Relaxed structures: Pna21 ZnSiN2(010) on P-43m Cu3NbS4(110)

3 cells of ZnSiN2(010) on 2 of Cu3NbS4(110), with [100] along [001]; the film is strained by +4.2% and +2.3% in the plane and −1.9% along its normal. The learned potential PET-MAD placed the film on the substrate, for up to three pairs of terminations. DFT then relaxed up to 6 Å on each side of the interface, with the rest of the substrate held and the rest of the film rigid, and the same atoms of each slab alone.

The interface (30 Cu, 72 N, 10 Nb, 40 S, 36 Si and 36 Zn atoms), relaxed in r2SCAN+rVV10:
224
Lattice="5.4478 0 0 0 15.4086 0 0 0 51.2" pbc="T T F"
S 4.175 4.192 6.723
S 4.175 11.896 6.723
Cu 2.966 5.982 7.163
Cu 2.966 13.686 7.163
Nb 2.737 3.847 8.545
Nb 2.737 11.551 8.545
S 1.358 2.036 8.613
Cu 0.012 3.937 8.648
S 1.358 9.74 8.613
Cu 0.012 11.641 8.648
S 1.399 5.806 8.72
S 1.399 13.51 8.72
Cu 2.665 1.929 10.516
S 4.035 3.815 10.465
Cu 2.665 9.633 10.516
S 4.035 11.519 10.465
S 4.059 0.001 10.583
Cu 2.767 5.737 10.572
S 4.059 7.705 10.583
Cu 2.767 13.441 10.572
Cu 0 0 12.465
Nb 2.724 0 12.465
S 1.389 1.887 12.465
S 1.389 5.817 12.465
Cu 0 7.704 12.465
Nb 2.724 7.704 12.465
S 1.389 9.592 12.465
S 1.389 13.521 12.465
S 4.059 0 14.352
Cu 2.724 1.926 14.391
S 4.059 3.852 14.43
Cu 2.724 5.778 14.391
S 4.059 7.704 14.352
Cu 2.724 9.63 14.391
S 4.059 11.556 14.43
Cu 2.724 13.482 14.391
S 1.389 1.965 16.317
Cu 0 3.852 16.317
Nb 2.724 3.852 16.317
S 1.389 5.74 16.317
S 1.389 9.669 16.317
Cu 0 11.556 16.317
Nb 2.724 11.556 16.317
S 1.389 13.444 16.317
Cu 2.724 1.926 18.243
S 4.059 3.852 18.205
Cu 2.724 5.778 18.243
Cu 2.724 9.63 18.243
S 4.059 11.556 18.205
Cu 2.724 13.482 18.243
S 4.059 0 18.282
S 4.059 7.704 18.282
Cu 0 0 20.169
Nb 2.724 0 20.169
S 1.389 1.887 20.169
S 1.389 5.817 20.169
Cu 0 7.704 20.169
Nb 2.724 7.704 20.169
S 1.389 9.592 20.169
S 1.389 13.521 20.169
Cu 2.862 13.412 21.936
Cu 2.748 1.909 22.026
S 4.096 15.392 22.031
S 4.07 3.819 22.118
S 4.031 7.7 22.08
S 3.98 11.479 22.137
Cu 2.738 5.742 22.165
Cu 2.638 9.619 22.27
Cu 0.251 11.409 23.488
S 1.256 13.418 23.538
S 1.414 1.83 23.875
Cu 0.097 3.697 23.868
Nb 2.789 3.636 24.054
S 1.543 5.612 24.188
Nb 2.819 11.829 24.166
S 1.576 9.843 24.325
S 4.032 13.265 25.639
Cu 0.795 13.203 25.688
S 4.28 3.568 25.829
Cu 3.002 5.482 25.922
N 1.49 3.146 27.418
N 1.396 8.32 27.404
N 1.488 13.457 27.423
Zn 1.429 10.231 27.638
Si 3.079 12.854 27.595
Zn 1.509 0.005 27.652
N 3.266 0.922 27.706
Si 3.045 2.6 27.665
Zn 1.291 5.006 27.708
N 3.198 6.076 27.746
N 3.18 11.159 27.733
Si 2.847 7.732 27.876
N 3.932 13.719 28.846
N 3.95 3.453 28.893
N 3.911 8.597 28.884
Si 4.004 0.076 29.012
Zn 0.379 2.594 28.961
Zn 0.306 7.771 28.982
Si 3.956 10.374 29.04
Zn 0.359 12.904 28.984
Si 3.973 5.196 29.07
N 0.258 0.547 29.197
N 0.209 5.713 29.225
N 0.213 10.837 29.204
N 2.981 0.527 30.421
N 2.948 5.691 30.428
N 2.952 10.808 30.447
Si 1.266 0.053 30.577
Zn 3.101 2.614 30.589
Si 1.242 5.191 30.596
Si 1.238 10.339 30.578
Zn 3.105 12.912 30.571
N 1.181 3.439 30.73
Zn 3.083 7.784 30.652
N 1.163 8.573 30.726
N 1.181 13.702 30.723
N 0.554 0.866 31.951
N 0.538 6.007 31.963
N 0.539 11.139 31.961
Zn 4.078 0.056 32.099
Si 0.479 2.628 32.102
Zn 4.072 5.185 32.113
Si 0.472 7.77 32.108
Zn 4.069 10.348 32.104
Si 0.476 12.904 32.103
N 4.217 3.114 32.265
N 4.215 8.255 32.271
N 4.217 13.385 32.264
N 1.493 3.117 33.471
N 1.493 8.253 33.471
N 1.493 13.389 33.471
Zn 1.349 0.063 33.643
Si 3.199 2.628 33.632
Zn 1.349 5.199 33.643
Si 3.199 7.764 33.632
Zn 1.349 10.336 33.643
Si 3.199 12.9 33.632
N 3.269 0.864 33.792
N 3.269 6 33.792
N 3.269 11.136 33.792
N 3.898 3.433 35.014
N 3.898 8.569 35.014
N 3.898 13.706 35.014
Si 3.976 0.061 35.173
Zn 0.383 2.632 35.159
Si 3.976 5.197 35.173
Zn 0.383 7.769 35.159
Si 3.976 10.334 35.173
Zn 0.383 12.905 35.159
N 0.237 0.549 35.328
N 0.237 5.686 35.328
N 0.237 10.822 35.328
N 2.961 0.551 36.54
N 2.961 5.688 36.54
N 2.961 10.824 36.54
Si 1.253 0.061 36.696
Zn 3.106 2.634 36.708
Si 1.253 5.198 36.696
Zn 3.106 7.77 36.708
Si 1.253 10.334 36.696
Zn 3.106 12.906 36.708
N 1.172 3.433 36.85
N 1.172 8.569 36.85
N 1.172 13.705 36.85
N 0.544 0.863 38.077
N 0.544 5.999 38.077
N 0.544 11.136 38.077
Zn 4.072 0.063 38.225
Si 0.475 2.628 38.234
Zn 4.072 5.199 38.225
Si 0.475 7.764 38.234
Zn 4.072 10.335 38.225
Si 0.475 12.9 38.234
N 4.216 3.115 38.394
N 4.216 8.251 38.394
N 4.216 13.387 38.394
N 1.493 3.117 39.597
N 1.493 8.253 39.597
N 1.493 13.389 39.597
Zn 1.35 0.061 39.758
Si 3.201 2.628 39.764
Zn 1.35 5.198 39.758
Si 3.201 7.764 39.764
Zn 1.35 10.334 39.758
Si 3.201 12.9 39.764
N 3.267 0.863 39.908
N 3.267 6 39.908
N 3.267 11.136 39.908
N 3.896 3.429 41.147
N 3.896 8.565 41.147
N 3.896 13.701 41.147
Zn 0.37 2.632 41.232
Zn 0.37 7.768 41.232
Zn 0.37 12.905 41.232
Si 3.966 0.056 41.287
Si 3.966 5.192 41.287
Si 3.966 10.329 41.287
N 0.238 0.538 41.425
N 0.238 5.674 41.425
N 0.238 10.81 41.425
N 2.951 0.559 42.665
N 2.951 5.695 42.665
N 2.951 10.832 42.665
Si 1.256 0.087 42.827
Si 1.256 5.223 42.827
Si 1.256 10.36 42.827
Zn 3.052 2.623 42.929
Zn 3.052 7.759 42.929
Zn 3.052 12.895 42.929
N 1.205 3.458 43.004
N 1.205 8.594 43.004
N 1.205 13.73 43.004
Si 0.156 2.558 44.014
Si 0.156 7.694 44.014
Si 0.156 12.83 44.014
N 0.482 0.92 44.132
N 0.482 6.056 44.132
N 0.482 11.192 44.132
Zn 4.196 5.077 44.215
Zn 4.196 10.213 44.215
Zn 4.196 15.349 44.215
N 4.167 3.195 44.493
N 4.167 8.331 44.493
N 4.167 13.467 44.493

The strained slab of Pna21 ZnSiN2(010) alone (72 N, 36 Si and 36 Zn atoms), relaxed in r2SCAN+rVV10:
144
Lattice="5.4478 0 0 0 15.4086 0 0 0 30.24" pbc="T T F"
N 1.444 3.186 6.564
N 1.444 8.322 6.564
N 1.445 13.459 6.564
Zn 1.468 5.075 6.837
Zn 1.468 10.211 6.837
Zn 1.468 15.348 6.837
N 3.214 0.918 6.918
N 3.213 6.054 6.918
N 3.213 11.19 6.918
Si 2.89 2.556 7.024
Si 2.89 7.692 7.024
Si 2.89 12.829 7.024
N 3.937 3.457 8.044
N 3.937 8.593 8.045
N 3.937 13.73 8.044
Zn 0.337 2.618 8.131
Zn 0.337 7.754 8.131
Zn 0.337 12.89 8.131
Si 3.99 0.087 8.22
Si 3.989 5.223 8.22
Si 3.989 10.36 8.22
N 0.238 0.56 8.388
N 0.237 5.696 8.389
N 0.237 10.832 8.389
N 2.971 0.535 9.622
N 2.971 5.671 9.622
N 2.971 10.808 9.623
Si 1.255 0.056 9.763
Zn 3.103 2.631 9.816
Si 1.254 5.192 9.764
Zn 3.103 7.767 9.816
Si 1.255 10.329 9.763
Zn 3.103 12.903 9.816
N 1.182 3.431 9.906
N 1.182 8.568 9.906
N 1.182 13.704 9.906
N 0.554 0.864 11.144
N 0.553 6 11.144
N 0.554 11.137 11.144
Zn 4.083 0.059 11.292
Si 0.487 2.627 11.287
Zn 4.083 5.196 11.292
Si 0.488 7.763 11.287
Zn 4.083 10.332 11.292
Si 0.488 12.9 11.287
N 4.228 3.114 11.454
N 4.228 8.25 11.454
N 4.228 13.386 11.454
N 1.502 3.114 12.658
N 1.502 8.25 12.658
N 1.502 13.386 12.658
Zn 1.358 0.06 12.829
Si 3.208 2.625 12.818
Zn 1.358 5.197 12.829
Si 3.208 7.761 12.818
Zn 1.358 10.333 12.829
Si 3.208 12.898 12.818
N 3.279 0.861 12.978
N 3.279 5.997 12.978
N 3.279 11.133 12.978
N 3.907 3.43 14.201
N 3.907 8.567 14.201
N 3.907 13.703 14.201
Zn 0.392 2.63 14.346
Zn 0.392 7.766 14.346
Zn 0.392 12.902 14.346
Si 3.985 0.058 14.359
Si 3.985 5.195 14.359
Si 3.985 10.331 14.359
N 0.246 0.546 14.514
N 0.246 5.683 14.514
N 0.246 10.819 14.514
N 2.97 0.548 15.727
N 2.97 5.685 15.727
N 2.97 10.821 15.727
Si 1.262 0.059 15.882
Zn 3.115 2.631 15.894
Si 1.262 5.195 15.882
Zn 3.115 7.767 15.894
Si 1.262 10.331 15.882
Zn 3.115 12.903 15.894
N 1.182 3.43 16.037
N 1.182 8.566 16.037
N 1.182 13.702 16.037
N 0.554 0.86 17.264
N 0.554 5.997 17.264
N 0.554 11.133 17.264
Zn 4.081 0.06 17.411
Si 0.484 2.625 17.42
Zn 4.081 5.196 17.411
Si 0.484 7.761 17.42
Zn 4.081 10.332 17.411
Si 0.484 12.898 17.42
N 4.225 3.112 17.58
N 4.225 8.248 17.58
N 4.225 13.385 17.58
N 1.502 3.114 18.784
N 1.502 8.25 18.784
N 1.502 13.386 18.784
Zn 1.359 0.059 18.945
Zn 1.359 5.195 18.945
Zn 1.359 10.331 18.945
Si 3.21 2.625 18.95
Si 3.21 7.761 18.95
Si 3.21 12.897 18.95
N 3.276 0.86 19.095
N 3.276 5.997 19.095
N 3.276 11.133 19.095
N 3.905 3.426 20.334
N 3.905 8.562 20.334
N 3.905 13.699 20.334
Zn 0.38 2.629 20.418
Zn 0.38 7.766 20.418
Zn 0.38 12.902 20.418
Si 3.975 0.053 20.474
Si 3.975 5.19 20.474
Si 3.975 10.326 20.474
N 0.247 0.535 20.612
N 0.247 5.671 20.612
N 0.247 10.808 20.612
N 2.961 0.556 21.852
N 2.961 5.692 21.852
N 2.961 10.829 21.852
Si 1.266 0.085 22.013
Si 1.266 5.221 22.013
Si 1.266 10.357 22.013
Zn 3.061 2.62 22.116
Zn 3.061 7.756 22.116
Zn 3.061 12.892 22.116
N 1.215 3.455 22.191
N 1.215 8.591 22.191
N 1.215 13.727 22.191
Si 0.166 2.555 23.2
Si 0.166 7.691 23.2
Si 0.166 12.828 23.2
N 0.491 0.917 23.318
N 0.491 6.053 23.318
N 0.491 11.189 23.318
Zn 4.205 5.074 23.402
Zn 4.205 10.21 23.402
Zn 4.205 15.346 23.402
N 4.176 3.192 23.68
N 4.176 8.328 23.68
N 4.176 13.464 23.68

The interface (30 Cu, 72 N, 10 Nb, 40 S, 36 Si and 36 Zn atoms), relaxed in r2SCAN+rVV10:
224
Lattice="5.4478 0 0 0 15.4086 0 0 0 51.2" pbc="T T F"
S 4.175 4.192 6.801
S 4.175 11.896 6.801
Cu 2.966 5.982 7.241
Cu 2.966 13.686 7.241
Nb 2.737 3.847 8.623
Nb 2.737 11.551 8.623
S 1.358 2.036 8.691
Cu 0.012 3.937 8.726
S 1.358 9.74 8.691
Cu 0.012 11.641 8.726
S 1.399 5.806 8.798
S 1.399 13.51 8.798
S 4.035 3.815 10.544
S 4.035 11.519 10.544
Cu 2.665 1.929 10.594
Cu 2.665 9.633 10.594
S 4.059 0.001 10.661
Cu 2.767 5.737 10.65
S 4.059 7.705 10.661
Cu 2.767 13.441 10.65
Cu 0 0 12.543
Nb 2.724 0 12.543
S 1.389 1.887 12.543
S 1.389 5.817 12.543
Cu 0 7.704 12.543
Nb 2.724 7.704 12.543
S 1.389 9.592 12.543
S 1.389 13.521 12.543
S 4.059 0 14.431
S 4.059 7.704 14.431
Cu 2.724 1.926 14.469
S 4.059 3.852 14.508
Cu 2.724 5.778 14.469
Cu 2.724 9.63 14.469
S 4.059 11.556 14.508
Cu 2.724 13.482 14.469
S 1.389 1.965 16.395
Cu 0 3.852 16.395
Nb 2.724 3.852 16.395
S 1.389 5.74 16.395
S 1.389 9.669 16.395
Cu 0 11.556 16.395
Nb 2.724 11.556 16.395
S 1.389 13.444 16.395
Cu 2.724 1.926 18.322
S 4.059 3.852 18.283
Cu 2.724 5.778 18.322
Cu 2.724 9.63 18.322
S 4.059 11.556 18.283
Cu 2.724 13.482 18.322
S 4.059 0 18.36
S 4.059 7.704 18.36
Cu 0 0 20.248
Nb 2.724 0 20.248
S 1.389 1.887 20.248
S 1.389 5.817 20.248
Cu 0 7.704 20.248
Nb 2.724 7.704 20.248
S 1.389 9.592 20.248
S 1.389 13.521 20.248
Cu 2.841 2.034 22.004
S 4.107 0.014 22.099
Cu 2.826 13.458 22.05
S 4.024 7.73 22.168
S 4.016 11.525 22.159
S 4.107 3.921 22.301
Cu 2.633 9.646 22.252
Cu 2.761 5.791 22.39
S 1.431 1.809 23.755
S 1.336 13.601 23.782
Cu 0.012 11.749 23.926
Cu 0.098 3.584 24.088
Nb 2.72 11.73 24.09
Nb 2.835 3.514 24.226
S 1.369 9.875 24.199
S 1.627 5.524 24.551
S 4.278 2.365 25.637
S 4.125 12.426 25.76
Cu 1.808 13.423 25.93
Cu 3.27 5.468 26.072
N 4.666 5.063 27.272
N 4.811 10.127 27.409
N 4.783 15.276 27.355
Si 4.843 3.37 27.503
Zn 0.977 5.874 27.521
Zn 0.953 0.834 27.599
Zn 1.033 11.014 27.582
Si 4.873 13.651 27.591
N 1.01 2.793 27.663
N 1.054 7.82 27.672
N 1.075 13.014 27.654
Si 4.99 8.558 27.793
N 3.757 2.785 28.762
N 3.775 7.837 28.776
N 3.787 13.02 28.811
Zn 3.881 0.72 28.871
Si 2.059 3.272 28.946
Zn 3.89 10.975 28.912
Zn 3.895 5.799 28.973
Si 2.096 8.373 28.951
Si 2.109 13.553 28.989
N 1.979 5.035 29.111
N 2.031 10.139 29.127
N 2.014 15.307 29.122
N 1.403 2.462 30.369
N 1.413 7.595 30.38
N 1.4 12.725 30.36
Si 1.318 0.701 30.52
Zn 4.915 3.237 30.48
Si 1.308 5.829 30.516
Si 1.325 10.957 30.517
Zn 4.931 13.556 30.518
Zn 4.957 8.403 30.561
N 5.061 0.214 30.663
N 5.049 5.339 30.662
N 5.069 10.472 30.67
N 2.341 0.202 31.878
N 2.334 5.335 31.872
N 2.345 10.476 31.878
Si 4.048 0.693 32.022
Zn 2.199 3.254 32.043
Si 4.039 5.819 32.027
Si 4.05 10.965 32.025
Zn 2.2 13.535 32.049
Zn 2.205 8.399 32.053
N 4.12 2.457 32.183
N 4.119 7.585 32.188
N 4.122 12.727 32.183
N 4.743 5.022 33.411
N 4.743 10.158 33.411
N 4.743 15.294 33.411
Zn 1.228 0.686 33.556
Si 4.821 3.258 33.569
Zn 1.228 5.823 33.556
Si 4.821 8.394 33.569
Zn 1.228 10.959 33.556
Si 4.821 13.53 33.569
N 1.082 2.77 33.724
N 1.082 7.906 33.724
N 1.082 13.042 33.724
N 3.806 2.768 34.937
N 3.806 7.904 34.937
N 3.806 13.04 34.937
Zn 3.951 0.685 35.104
Si 2.098 3.257 35.092
Zn 3.951 5.821 35.104
Si 2.098 8.394 35.092
Zn 3.951 10.958 35.104
Si 2.098 13.53 35.092
N 2.018 5.023 35.247
N 2.018 10.159 35.247
N 2.018 15.295 35.247
N 1.39 2.456 36.474
N 1.39 7.592 36.474
N 1.39 12.728 36.474
Si 1.32 0.691 36.63
Zn 4.917 3.256 36.621
Si 1.32 5.827 36.63
Zn 4.917 8.392 36.621
Si 1.32 10.963 36.63
Zn 4.917 13.529 36.621
N 5.061 0.204 36.79
N 5.061 5.34 36.79
N 5.061 10.476 36.79
N 2.338 0.202 37.994
N 2.338 5.338 37.994
N 2.338 10.475 37.994
Si 4.044 0.691 38.154
Zn 2.194 3.256 38.165
Si 4.044 5.827 38.154
Zn 2.194 8.392 38.165
Si 4.044 10.963 38.154
Zn 2.194 13.528 38.165
N 4.115 2.455 38.314
N 4.115 7.591 38.314
N 4.115 12.727 38.314
N 4.743 5.022 39.536
N 4.743 10.158 39.536
N 4.743 15.294 39.536
Zn 1.217 0.693 39.668
Si 4.815 3.256 39.7
Zn 1.217 5.829 39.668
Si 4.815 8.393 39.7
Zn 1.217 10.965 39.668
Si 4.815 13.529 39.7
N 1.075 2.771 39.841
N 1.075 7.907 39.841
N 1.075 13.043 39.841
N 3.805 2.775 41.068
N 3.805 7.912 41.068
N 3.805 13.048 41.068
Zn 3.92 0.698 41.176
Si 2.095 3.263 41.2
Zn 3.92 5.834 41.176
Si 2.095 8.399 41.2
Zn 3.92 10.97 41.176
Si 2.095 13.536 41.2
N 1.998 5.032 41.35
N 1.998 10.169 41.35
N 1.998 15.305 41.35
N 1.411 2.466 42.606
N 1.411 7.602 42.606
N 1.411 12.738 42.606
Si 1.331 0.705 42.773
Si 1.331 5.841 42.773
Si 1.331 10.978 42.773
Zn 4.999 3.28 42.852
Zn 4.999 8.416 42.852
Zn 4.999 13.553 42.852
N 5.092 0.182 42.958
N 5.092 5.318 42.958
N 5.092 10.454 42.958
Si 3.895 0.917 43.954
Si 3.895 6.053 43.954
Si 3.895 11.19 43.954
N 2.379 0.172 44.056
Zn 2.489 3.384 44.111
N 2.379 5.308 44.056
Zn 2.489 8.521 44.111
N 2.379 10.444 44.056
Zn 2.489 13.657 44.111
N 4.121 2.466 44.42
N 4.121 7.602 44.42
N 4.121 12.738 44.42

The strained slab of Pna21 ZnSiN2(010) alone (72 N, 36 Si and 36 Zn atoms), relaxed in r2SCAN+rVV10:
144
Lattice="5.4478 0 0 0 15.4086 0 0 0 30.24" pbc="T T F"
N 4.746 5.037 6.563
N 4.746 10.174 6.563
N 4.747 15.31 6.563
Zn 0.95 0.802 6.86
N 1.03 2.737 6.926
Zn 0.95 5.938 6.86
N 1.03 7.874 6.926
Zn 0.95 11.074 6.86
N 1.03 13.01 6.926
Si 4.963 3.481 7.01
Si 4.963 8.617 7.01
Si 4.963 13.754 7.01
N 3.769 2.746 8.017
N 3.769 7.882 8.017
N 3.769 13.018 8.017
Zn 3.864 0.708 8.126
Zn 3.864 5.844 8.126
Zn 3.864 10.981 8.126
Si 2.084 3.267 8.203
Si 2.084 8.403 8.203
Si 2.084 13.539 8.203
N 2.008 5.025 8.378
N 2.008 10.161 8.378
N 2.008 15.298 8.378
N 1.42 2.458 9.628
N 1.42 7.595 9.628
N 1.42 12.731 9.628
Si 1.322 0.692 9.777
Zn 4.952 3.262 9.802
Si 1.323 5.828 9.778
Zn 4.952 8.398 9.802
Si 1.322 10.964 9.778
Zn 4.953 13.534 9.802
N 5.063 0.204 9.918
N 5.063 5.34 9.918
N 5.063 10.477 9.918
N 2.344 0.199 11.136
N 2.345 5.336 11.137
N 2.344 10.472 11.136
Si 4.051 0.685 11.28
Zn 2.207 3.259 11.306
Si 4.051 5.821 11.279
Zn 2.207 8.395 11.306
Si 4.051 10.957 11.28
Zn 2.207 13.531 11.306
N 4.125 2.449 11.444
N 4.125 7.585 11.444
N 4.125 12.722 11.444
N 4.748 5.02 12.67
N 4.748 10.156 12.67
N 4.748 15.292 12.67
Zn 1.233 0.684 12.814
Si 4.826 3.256 12.828
Zn 1.233 5.821 12.814
Si 4.826 8.392 12.828
Zn 1.233 10.957 12.814
Si 4.826 13.528 12.828
N 1.087 2.768 12.983
N 1.087 7.904 12.983
N 1.087 13.04 12.983
N 3.811 2.766 14.195
N 3.811 7.902 14.195
N 3.811 13.038 14.195
Zn 3.956 0.683 14.363
Si 2.103 3.256 14.351
Zn 3.956 5.819 14.363
Si 2.103 8.392 14.351
Zn 3.956 10.956 14.363
Si 2.103 13.528 14.351
N 2.022 5.021 14.506
N 2.022 10.157 14.506
N 2.022 15.293 14.506
N 1.394 2.454 15.732
N 1.394 7.59 15.732
N 1.394 12.726 15.732
Si 1.325 0.689 15.889
Zn 4.922 3.254 15.88
Si 1.325 5.825 15.889
Zn 4.922 8.39 15.88
Si 1.325 10.961 15.889
Zn 4.922 13.527 15.88
N 5.066 0.202 16.049
N 5.066 5.338 16.049
N 5.066 10.474 16.049
N 2.343 0.2 17.252
N 2.343 5.336 17.252
N 2.343 10.473 17.252
Si 4.049 0.689 17.413
Zn 2.199 3.254 17.423
Si 4.049 5.825 17.413
Zn 2.199 8.39 17.423
Si 4.049 10.961 17.413
Zn 2.199 13.526 17.423
N 4.119 2.453 17.572
N 4.119 7.589 17.572
N 4.119 12.725 17.572
N 4.748 5.02 18.795
N 4.748 10.156 18.795
N 4.748 15.292 18.795
Zn 1.222 0.691 18.927
Zn 1.222 5.827 18.927
Zn 1.222 10.963 18.927
Si 4.82 3.254 18.958
Si 4.82 8.391 18.958
Si 4.82 13.527 18.958
N 1.08 2.769 19.099
N 1.08 7.905 19.099
N 1.08 13.041 19.099
N 3.81 2.773 20.327
N 3.81 7.91 20.327
N 3.81 13.046 20.327
Zn 3.925 0.696 20.435
Zn 3.925 5.832 20.435
Zn 3.925 10.968 20.435
Si 2.1 3.261 20.459
Si 2.1 8.397 20.459
Si 2.1 13.534 20.459
N 2.002 5.03 20.609
N 2.002 10.167 20.609
N 2.002 15.303 20.609
N 1.416 2.463 21.864
N 1.416 7.6 21.864
N 1.416 12.736 21.864
Si 1.336 0.703 22.032
Si 1.336 5.839 22.032
Si 1.336 10.976 22.032
Zn 5.004 3.278 22.111
Zn 5.004 8.414 22.111
Zn 5.004 13.55 22.111
N 5.097 0.18 22.216
N 5.097 5.316 22.216
N 5.097 10.452 22.216
Si 3.899 0.915 23.212
Si 3.899 6.051 23.212
Si 3.899 11.188 23.212
N 2.384 0.17 23.315
N 2.384 5.306 23.315
N 2.384 10.442 23.315
Zn 2.494 3.382 23.369
Zn 2.494 8.519 23.369
Zn 2.494 13.655 23.369
N 4.125 2.464 23.679
N 4.125 7.6 23.679
N 4.125 12.736 23.679
